Relaxed structures: Cc Cu2SiSe3(010) on P21/c SrNb2O6(010)

2 cells of Cu2SiSe3(010) on 1 of SrNb2O6(010), with [101] along [100]; the film is strained by +1.9% and −1.2% in the plane and −0.5% along its normal. The learned potential PET-MAD placed the film on the substrate, for up to three pairs of terminations. DFT then relaxed up to 6 Å on each side of the interface, with the rest of the substrate held and the rest of the film rigid, and the same atoms of each slab alone.

The interface (32 Cu, 28 Nb, 84 O, 48 Se, 16 Si and 14 Sr atoms), relaxed in r2SCAN+rVV10:
222
Lattice="7.6884 0 0 0.068 11.0025 0 0 0 56" pbc="T T F"
O 0.099 0.201 6.817
O 3.734 0.201 6.822
O 5.832 9.204 7.163
O 0.255 3.302 7.265
O 3.609 3.3 7.252
O 1.987 9.255 7.706
Nb 4.014 9.541 7.814
Nb 7.737 9.536 7.82
Nb 0.029 1.71 8.035
Nb 3.827 1.713 8.032
Sr 5.801 6.055 8.041
O 5.772 1.583 8.144
Sr 1.95 4.874 8.283
O 1.931 1.407 8.625
O 4.091 7.686 8.612
O 7.527 7.682 8.608
O 4.181 10.475 9.342
O 7.539 10.477 9.34
O 4.127 5.146 9.501
O 7.457 5.14 9.509
O 4.099 2.285 10.031
O 7.466 2.269 10.039
O 1.95 6.826 9.999
Nb 3.752 7.103 10.532
O 1.949 3.935 10.621
Nb 7.729 7.112 10.553
Sr 2.001 10.733 10.597
O 5.804 7.087 10.718
Sr 5.778 0.515 10.921
Nb 0.078 3.896 10.927
Nb 4.008 3.913 10.954
O 5.802 4.04 11.545
O 0.438 8.676 11.517
O 3.497 8.668 11.535
O 0.259 5.815 11.967
O 3.66 5.803 11.967
O 0.265 0.287 12.334
O 3.586 0.286 12.329
O 0.396 3.179 12.801
O 3.467 3.17 12.772
O 5.842 9.581 12.761
O 5.764 1.617 13.371
Sr 5.804 5.926 13.358
Nb 0.148 9.415 13.403
Nb 4.077 9.429 13.364
Nb 3.679 1.573 13.749
Nb 7.609 1.587 13.71
O 1.992 9.386 13.741
Sr 1.952 5.076 13.754
O 4.289 7.832 14.341
O 7.36 7.824 14.311
O 1.915 1.422 14.352
O 4.171 10.717 14.784
O 7.491 10.716 14.778
O 4.137 5.216 15.122
O 7.457 5.214 15.128
O 4.255 2.331 15.565
O 7.326 2.322 15.594
O 1.949 6.923 15.554
O 1.958 3.885 16.164
Nb 3.713 7.074 16.157
Nb 7.643 7.088 16.196
Sr 1.986 10.578 16.152
Sr 5.77 0.425 16.547
Nb 0.114 3.914 16.503
Nb 4.043 3.928 16.543
O 5.798 7.118 16.535
O 5.808 4.079 17.145
O 0.43 8.68 17.105
O 3.501 8.671 17.134
O 0.299 5.788 17.572
O 3.62 5.787 17.577
O 0.265 0.287 17.921
O 3.586 0.286 17.915
O 5.842 9.581 18.347
O 0.396 3.179 18.388
O 3.467 3.17 18.359
Sr 5.804 5.926 18.945
Nb 4.077 9.429 18.95
O 5.764 1.617 18.958
Nb 0.148 9.415 18.989
Nb 3.679 1.573 19.336
Nb 7.609 1.587 19.296
Sr 1.952 5.076 19.341
O 1.992 9.386 19.328
O 1.915 1.422 19.938
O 4.289 7.832 19.927
O 7.36 7.824 19.898
O 4.171 10.717 20.37
O 7.491 10.716 20.365
O 4.114 5.234 20.711
O 7.463 5.226 20.747
O 4.257 2.335 21.159
O 7.325 2.338 21.178
O 1.94 6.956 21.175
O 1.96 3.852 21.731
Nb 3.73 7.018 21.699
Sr 1.977 10.543 21.738
Nb 7.616 7.074 21.777
Sr 5.795 0.422 22.111
Nb 0.138 3.899 22.149
Nb 4.005 3.913 22.165
O 5.779 7.051 22.165
O 0.283 8.735 22.613
O 3.62 8.731 22.572
O 5.778 4.124 22.701
O 0.335 5.806 23.198
O 3.565 5.788 23.183
O 0.282 0.395 23.463
O 3.635 0.368 23.499
O 0.236 3.148 23.97
O 3.558 3.136 23.957
O 5.798 9.667 24.022
Nb 3.949 9.275 24.442
Sr 5.804 5.889 24.498
O 1.969 9.261 24.531
Nb 7.7 9.347 24.587
Nb 0.169 1.491 24.937
Nb 3.854 1.549 24.886
O 5.768 1.619 24.929
Sr 1.922 6.494 25.062
O 4.119 7.632 25.139
O 7.435 7.672 25.229
O 1.979 1.57 25.546
O 7.562 10.754 25.91
O 3.887 10.658 26.065
Se 4.614 3.68 27.132
Se 0.616 3.372 27.342
Se 1.74 8.769 27.607
Si 3.636 10.05 27.601
Se 5.43 8.744 27.863
Cu 7.418 10.086 27.856
Cu 2.612 4.217 28.24
Si 6.481 4.133 28.455
Se 3.324 0.699 29.244
Cu 5.145 2.317 29.195
Cu 1.388 2.089 29.312
Se 7.05 0.745 29.538
Se 6.94 6.072 29.483
Cu 1.18 7.636 29.585
Se 2.983 6.072 29.67
Cu 4.972 7.374 29.723
Cu 3.093 10.473 31.287
Se 4.971 3.365 31.446
Si 7.083 10.382 31.397
Se 1.253 3.425 31.462
Si 3.215 4.788 31.491
Cu 6.921 4.764 31.471
Se 1.18 9.003 31.494
Se 5.073 9.013 31.517
Se 6.97 0.747 33.347
Se 3.16 6.248 33.347
Se 3.019 0.656 33.408
Si 1.282 2.083 33.411
Cu 4.926 2.087 33.436
Se 6.897 6.157 33.408
Cu 1.116 7.588 33.436
Si 5.16 7.584 33.411
Se 1.165 3.396 35.245
Se 5.043 8.897 35.245
Cu 3.08 4.808 35.28
Cu 6.958 10.309 35.28
Se 5.009 3.397 35.424
Cu 6.928 4.808 35.389
Se 1.199 8.898 35.424
Cu 3.118 10.309 35.389
Cu 1.084 2.087 37.233
Cu 4.962 7.589 37.233
Se 3.125 0.749 37.319
Se 6.867 0.654 37.26
Si 5.131 2.081 37.257
Se 3.057 6.155 37.26
Se 7.004 6.251 37.319
Si 1.321 7.582 37.257
Se 1.114 3.406 39.222
Se 5.065 3.498 39.161
Cu 3.021 4.837 39.25
Si 7.065 4.833 39.224
Se 4.992 8.908 39.222
Se 1.255 8.999 39.161
Si 3.255 10.335 39.224
Cu 6.899 10.338 39.25
Se 3.07 0.645 41.058
Cu 4.985 2.057 41.093
Se 6.948 6.147 41.058
Cu 1.175 7.558 41.093
Se 6.914 0.646 41.238
Cu 1.145 2.058 41.203
Se 3.104 6.148 41.238
Cu 5.023 7.559 41.203
Cu 6.867 4.838 43.046
Cu 3.057 10.339 43.046
Se 4.962 3.404 43.073
Se 1.22 3.5 43.132
Si 3.226 4.832 43.07
Se 1.152 8.906 43.073
Se 5.098 9.001 43.132
Si 7.104 10.333 43.07
Se 3.014 0.664 45.019
Se 6.975 0.746 44.976
Si 1.274 2.103 45.046
Se 3.165 6.247 44.976
Se 6.892 6.166 45.019
Si 5.153 7.604 45.046
Cu 4.92 2.1 45.086
Cu 1.11 7.602 45.086
Se 1.152 3.43 46.85
Se 5.03 8.931 46.85
Cu 3.111 4.859 46.986
Cu 6.989 10.361 46.986
Se 5.053 3.404 47.084
Cu 6.94 4.977 47.112
Se 1.243 8.905 47.084
Cu 3.13 10.478 47.112
Cu 1.197 1.504 48.206
Cu 5.075 7.005 48.206
Si 5.005 1.573 48.359
Si 1.195 7.074 48.359
Se 6.866 0.596 49.059
Se 3.056 6.097 49.059
Se 3.165 0.665 49.196
Se 7.043 6.166 49.196

The strained slab of Cc Cu2SiSe3(010) alone (32 Cu, 48 Se and 16 Si atoms), relaxed in r2SCAN+rVV10:
96
Lattice="7.6884 0 0 0.068 11.0025 0 0 0 35.84" pbc="T T F"
Se 4.892 3.453 6.947
Se 1.409 8.914 7.089
Se 5.103 8.877 7.143
Se 0.92 3.288 7.16
Cu 2.905 4.253 7.943
Si 3.259 9.83 7.941
Si 6.732 4.207 7.974
Cu 7.11 9.774 7.98
Cu 5.231 2.348 9.015
Se 3.273 0.727 9.138
Se 6.869 6.154 9.11
Cu 1.08 7.661 9.108
Cu 1.299 2.085 9.212
Cu 4.915 7.606 9.174
Se 2.996 6.151 9.344
Se 6.999 0.689 9.355
Cu 6.872 4.841 11.103
Cu 3.041 10.362 11.077
Se 4.957 3.409 11.193
Se 1.22 3.493 11.22
Si 3.208 4.846 11.164
Se 1.149 8.909 11.174
Se 5.092 8.994 11.224
Si 7.094 10.347 11.168
Se 3.009 0.651 13.133
Se 6.961 0.742 13.072
Si 1.272 2.078 13.135
Se 3.15 6.243 13.072
Se 6.887 6.152 13.133
Si 5.151 7.579 13.135
Cu 4.917 2.082 13.161
Cu 1.107 7.583 13.161
Se 1.156 3.391 14.969
Cu 3.071 4.803 15.004
Se 5.034 8.892 14.969
Cu 6.949 10.304 15.004
Se 4.999 3.392 15.149
Cu 6.919 4.803 15.114
Se 1.189 8.893 15.149
Cu 3.108 10.305 15.114
Se 6.858 0.649 16.985
Se 3.116 0.745 17.043
Cu 1.074 2.083 16.957
Si 5.121 2.076 16.981
Se 3.048 6.15 16.985
Se 6.994 6.246 17.043
Si 1.311 7.577 16.981
Cu 4.952 7.584 16.957
Se 1.104 3.401 18.946
Se 5.056 3.493 18.885
Si 7.056 4.828 18.949
Se 4.982 8.903 18.946
Se 1.245 8.994 18.885
Si 3.246 10.33 18.949
Cu 3.012 4.832 18.974
Cu 6.89 10.334 18.974
Se 3.061 0.64 20.782
Cu 4.976 2.052 20.818
Se 6.939 6.142 20.782
Cu 1.166 7.553 20.818
Cu 1.135 2.053 20.927
Cu 5.013 7.554 20.927
Se 6.904 0.641 20.962
Se 3.094 6.143 20.962
Se 4.953 3.4 22.798
Si 3.216 4.827 22.795
Cu 6.858 4.833 22.77
Se 1.143 8.901 22.798
Cu 3.047 10.334 22.77
Si 7.094 10.328 22.795
Se 1.211 3.495 22.857
Se 5.089 8.996 22.857
Se 3.005 0.659 24.744
Se 6.966 0.741 24.701
Se 3.156 6.242 24.701
Se 6.883 6.161 24.744
Si 1.265 2.098 24.77
Cu 4.91 2.096 24.811
Cu 1.1 7.597 24.811
Si 5.143 7.6 24.77
Se 1.143 3.425 26.575
Se 5.021 8.926 26.575
Cu 3.101 4.854 26.711
Cu 6.979 10.356 26.711
Se 5.044 3.399 26.809
Cu 6.931 4.972 26.837
Se 1.233 8.9 26.809
Cu 3.121 10.473 26.837
Cu 1.187 1.499 27.931
Cu 5.065 7 27.931
Si 4.996 1.568 28.084
Si 1.186 7.069 28.084
Se 6.856 0.591 28.783
Se 3.046 6.092 28.783
Se 3.155 0.66 28.921
Se 7.033 6.161 28.921
